Relaxed structures: Fm-3m Cu(111) on P3121 B2O3(01-11)

7 cells of Cu(111) on 1 of B2O3(01-11), with [1-21] along [2-1-10]; the film is strained by +1.9% and −1.1% in the plane and −0.1% along its normal. The learned potential PET-MAD placed the film on the substrate, for up to three pairs of terminations. DFT then relaxed up to 6 Å on each side of the interface, with the rest of the substrate held and the rest of the film rigid, and the same atoms of each slab alone.

The interface (B30Cu42O45), relaxed in r2SCAN+rVV10:
117
Lattice="4.3238 0 0 2.1619 9.0063 0 0 0 43.2" pbc="T T F"
O 2.57 7.676 7.385
O 0.463 1.024 7.674
B 6.315 8.814 7.831
O 4.031 5.937 7.912
O 1.55 4.587 8.219
B 4.513 4.744 8.298
B 3.13 6.854 8.333
B 2.34 3.559 8.633
O 3.711 3.671 8.621
O 5.212 8.745 8.666
B 0.723 1.622 8.885
O 1.826 2.389 9.093
O 2.824 7.083 9.665
B 3.348 0.27 9.887
O 4.375 1.181 10.012
O 4.47 5.863 10.813
B 3.411 6.724 10.848
O 4.808 8.847 10.972
O 1.846 4.427 11.432
B 5.137 5.228 11.822
O 3.703 3.112 11.874
B 2.342 3.252 11.916
O 2.838 7.156 12.024
B 4.495 2.049 12.21
B 2.959 0.071 12.281
O 1.535 2.202 12.263
O 4 0.864 12.675
O 4.848 5.508 13.133
B 3.355 7.589 13.224
O 4.427 8.443 13.28
O 2.265 4.308 14.224
B 5.517 5.161 14.281
O 2.686 7.243 14.372
O 4 2.881 14.83
O 1.535 1.542 15.241
B 2.959 3.673 15.224
B 4.495 1.696 15.295
O 4.971 5.597 15.455
B 2.334 0.492 15.615
O 3.697 0.645 15.669
B 2.959 7.521 15.686
O 4 8.313 16.08
O 2.686 3.951 16.538
B 5.517 6.032 16.629
O 2.265 6.886 16.686
O 4.427 2.751 17.63
B 3.355 3.604 17.686
O 4.848 5.686 17.777
O 1.838 1.324 18.235
B 0.764 2.075 18.612
O 5.864 8.99 18.642
B 2.336 0.138 18.708
O 2.828 4.044 18.873
B 2.34 7.934 18.997
O 3.702 8.079 19.042
B 5.14 5.961 19.089
O 1.847 6.762 19.486
O 4.761 2.303 19.927
B 3.403 4.466 20.045
O 4.469 5.319 20.093
O 2.196 1.018 20.892
B 1.148 1.908 21.015
O 2.796 4.1 21.217
O 6.15 8.824 21.836
B 2.884 0.593 22.014
O 0.832 2.451 22.233
O 3.71 7.524 22.26
B 2.336 7.638 22.264
B 3.103 4.358 22.532
B 4.509 6.448 22.581
O 5.875 6.58 22.608
O 4.024 5.245 22.96
B 1.904 2.394 23.102
O 2.62 1.214 23.207
O 2.502 3.572 23.494
Cu 2.531 1.077 25.819
Cu 2.533 3.688 25.779
Cu 4.693 4.991 25.84
Cu 2.526 6.287 25.841
Cu 4.691 7.54 25.846
Cu 2.532 8.817 25.838
Cu 4.706 2.372 25.856
Cu 3.187 2.403 27.834
Cu 1.039 3.689 27.84
Cu 3.19 4.963 27.836
Cu 1.04 1.105 27.863
Cu 5.359 6.256 27.868
Cu 3.201 7.544 27.875
Cu 5.361 8.835 27.865
Cu 3.843 1.117 29.889
Cu 1.682 2.399 29.89
Cu 3.846 3.68 29.882
Cu 1.684 4.963 29.894
Cu 3.842 6.245 29.891
Cu 6.004 7.54 29.896
Cu 3.844 8.83 29.901
Cu 2.378 1.104 31.941
Cu 4.54 2.39 31.941
Cu 2.378 3.677 31.941
Cu 4.54 4.964 31.941
Cu 2.378 6.25 31.941
Cu 4.54 7.537 31.941
Cu 2.378 8.824 31.941
Cu 0.918 1.109 33.967
Cu 3.08 2.396 33.967
Cu 0.918 3.682 33.967
Cu 3.08 4.969 33.967
Cu 5.242 6.256 33.967
Cu 3.08 7.542 33.967
Cu 5.242 8.829 33.967
Cu 3.778 1.109 35.987
Cu 1.616 2.395 35.987
Cu 3.778 3.682 35.987
Cu 1.616 4.969 35.987
Cu 3.777 6.255 35.987
Cu 5.939 7.542 35.987
Cu 3.778 8.828 35.987

The strained slab of Fm-3m Cu(111) alone (Cu42), relaxed in r2SCAN+rVV10:
42
Lattice="4.3238 0 0 2.1619 9.0063 0 0 0 24" pbc="T T F"
Cu 2.53 1.123 6.9
Cu 4.691 2.41 6.9
Cu 2.53 3.696 6.9
Cu 4.692 4.983 6.9
Cu 2.53 6.269 6.9
Cu 4.691 7.556 6.9
Cu 2.53 8.843 6.9
Cu 1.042 1.125 8.931
Cu 3.203 2.411 8.931
Cu 1.042 3.698 8.931
Cu 3.203 4.985 8.931
Cu 5.365 6.271 8.931
Cu 3.204 7.558 8.931
Cu 5.365 8.844 8.931
Cu 3.86 1.122 10.968
Cu 1.699 2.409 10.968
Cu 3.861 3.695 10.968
Cu 1.699 4.982 10.968
Cu 3.86 6.268 10.968
Cu 6.022 7.555 10.968
Cu 3.86 8.842 10.968
Cu 2.393 1.12 13.014
Cu 4.555 2.407 13.014
Cu 2.394 3.693 13.014
Cu 4.555 4.98 13.014
Cu 2.394 6.267 13.014
Cu 4.555 7.553 13.014
Cu 2.394 8.84 13.014
Cu 0.934 1.125 15.041
Cu 3.096 2.412 15.041
Cu 0.934 3.699 15.041
Cu 3.096 4.985 15.041
Cu 5.258 6.272 15.041
Cu 3.096 7.559 15.041
Cu 5.258 8.845 15.041
Cu 3.793 1.125 17.06
Cu 1.631 2.412 17.06
Cu 3.793 3.698 17.06
Cu 1.631 4.985 17.06
Cu 3.793 6.272 17.06
Cu 5.955 7.558 17.06
Cu 3.793 8.845 17.06
